Relaxed structures: Cmcm ZrGe2(001) on Fm-3m LiBr(100)

2 cells of ZrGe2(001) on 4 of LiBr(100), with [100] along [011]; the film is strained by +1.7% and +1.0% in the plane and −0.8% along its normal. The learned potential PET-MAD placed the film on the substrate, for up to three pairs of terminations. DFT then relaxed up to 6 Å on each side of the interface, with the rest of the substrate held and the rest of the film rigid, and the same atoms of each slab alone.

The interface (28 Br, 28 Ge, 28 Li and 14 Zr atoms), relaxed in r2SCAN+rVV10:
98
Lattice="3.8478 0 0 0 15.3912 0 0 0 44.8" pbc="T T F"
Br 1.925 1.92 7.07
Br 1.925 5.768 7.07
Br 1.925 9.615 7.07
Br 1.925 13.463 7.07
Li 0.002 0.001 7.305
Li 0.002 3.849 7.305
Li 0.002 7.697 7.305
Li 0.002 11.545 7.305
Li 1.936 1.931 9.784
Li 1.936 5.779 9.784
Li 1.936 9.627 9.784
Li 1.936 13.474 9.784
Br 0.002 3.845 9.867
Br 0.002 7.692 9.867
Br 0.002 11.54 9.867
Br 0.002 15.388 9.867
Li 0 0 12.55
Br 1.924 1.924 12.55
Li 0 3.848 12.55
Br 1.924 5.772 12.55
Li 0 7.696 12.55
Br 1.924 9.62 12.55
Li 0 11.543 12.55
Br 1.924 13.467 12.55
Br 0 0 15.271
Li 1.924 1.924 15.271
Br 0 3.848 15.271
Li 1.924 5.772 15.271
Br 0 7.696 15.271
Li 1.924 9.62 15.271
Br 0 11.543 15.271
Li 1.924 13.467 15.271
Li 0 0 17.992
Br 1.924 1.924 17.992
Li 0 3.848 17.992
Br 1.924 5.772 17.992
Li 0 7.696 17.992
Br 1.924 9.62 17.992
Li 0 11.543 17.992
Br 1.924 13.467 17.992
Li 2.006 5.772 20.645
Li 1.856 13.467 20.642
Li 1.959 1.93 20.712
Br 0.096 3.882 20.71
Br 0.051 7.664 20.714
Li 1.901 9.627 20.714
Br 3.766 11.58 20.712
Br 3.811 15.355 20.713
Br 2.007 1.922 23.31
Br 1.863 9.633 23.315
Li 0.004 0.181 23.548
Li 0.188 3.682 23.581
Br 2.536 5.742 23.641
Li 0.008 7.914 23.555
Li 3.678 11.415 23.582
Br 1.408 13.439 23.632
Ge 2.981 0.27 26.345
Ge 0.975 7.962 26.345
Ge 0.942 3.616 26.428
Ge 3.012 11.313 26.425
Zr 2.896 5.87 26.463
Zr 1.061 13.567 26.463
Zr 1.023 1.313 28.202
Ge 2.904 3.556 28.154
Zr 2.932 9.008 28.2
Ge 1.052 11.252 28.151
Ge 0.987 6.457 28.327
Ge 2.971 14.153 28.325
Ge 2.944 0.586 30.116
Ge 1.002 3.547 30.136
Ge 1.01 8.282 30.116
Ge 2.956 11.242 30.136
Zr 2.929 5.766 30.186
Zr 1.031 13.461 30.184
Zr 1.014 1.362 32.015
Ge 2.943 3.545 32.014
Ge 1.019 6.522 32.015
Zr 2.937 9.057 32.015
Ge 1.019 11.241 32.014
Ge 2.943 14.218 32.015
Zr 2.942 5.728 33.838
Zr 1.018 13.423 33.838
Ge 2.938 0.634 33.88
Ge 1.016 3.539 33.89
Ge 1.014 8.329 33.88
Ge 2.939 11.235 33.89
Ge 1.018 6.549 35.665
Ge 2.942 14.245 35.665
Zr 1.016 1.313 35.84
Zr 2.94 9.008 35.84
Ge 2.948 3.538 35.853
Ge 1.024 11.233 35.853
Zr 2.943 5.826 37.459
Zr 1.019 13.521 37.459
Ge 1.023 3.619 37.605
Ge 2.947 11.315 37.605
Ge 2.941 0.21 37.765
Ge 1.017 7.905 37.765

The strained slab of Cmcm ZrGe2(001) alone (28 Ge and 14 Zr atoms), relaxed in r2SCAN+rVV10:
42
Lattice="3.8478 0 0 0 15.3912 0 0 0 25.6" pbc="T T F"
Ge 2.95 0.217 7.085
Ge 1.026 7.912 7.085
Ge 1.027 3.641 7.194
Ge 2.951 11.337 7.195
Zr 2.951 5.859 7.341
Zr 1.027 13.554 7.341
Ge 2.951 3.533 8.941
Ge 1.027 11.229 8.941
Zr 1.026 1.309 8.961
Zr 2.95 9.005 8.961
Ge 1.027 6.502 9.142
Ge 2.951 14.197 9.142
Ge 2.949 0.609 10.906
Ge 1.027 3.542 10.915
Ge 1.025 8.305 10.906
Ge 2.95 11.238 10.915
Zr 2.951 5.759 10.969
Zr 1.028 13.455 10.969
Zr 1.023 1.362 12.803
Ge 2.952 3.545 12.802
Ge 1.029 6.522 12.803
Zr 2.947 9.057 12.803
Ge 1.028 11.241 12.802
Ge 2.953 14.218 12.803
Zr 2.952 5.728 14.626
Zr 1.028 13.424 14.626
Ge 2.948 0.634 14.667
Ge 1.025 3.54 14.678
Ge 1.024 8.33 14.667
Ge 2.949 11.235 14.678
Ge 1.028 6.549 16.453
Ge 2.952 14.245 16.453
Zr 1.026 1.313 16.628
Ge 2.957 3.538 16.641
Zr 2.949 9.009 16.628
Ge 1.033 11.234 16.641
Zr 2.953 5.826 18.247
Zr 1.029 13.522 18.247
Ge 1.032 3.619 18.393
Ge 2.956 11.315 18.393
Ge 2.951 0.21 18.552
Ge 1.027 7.906 18.552
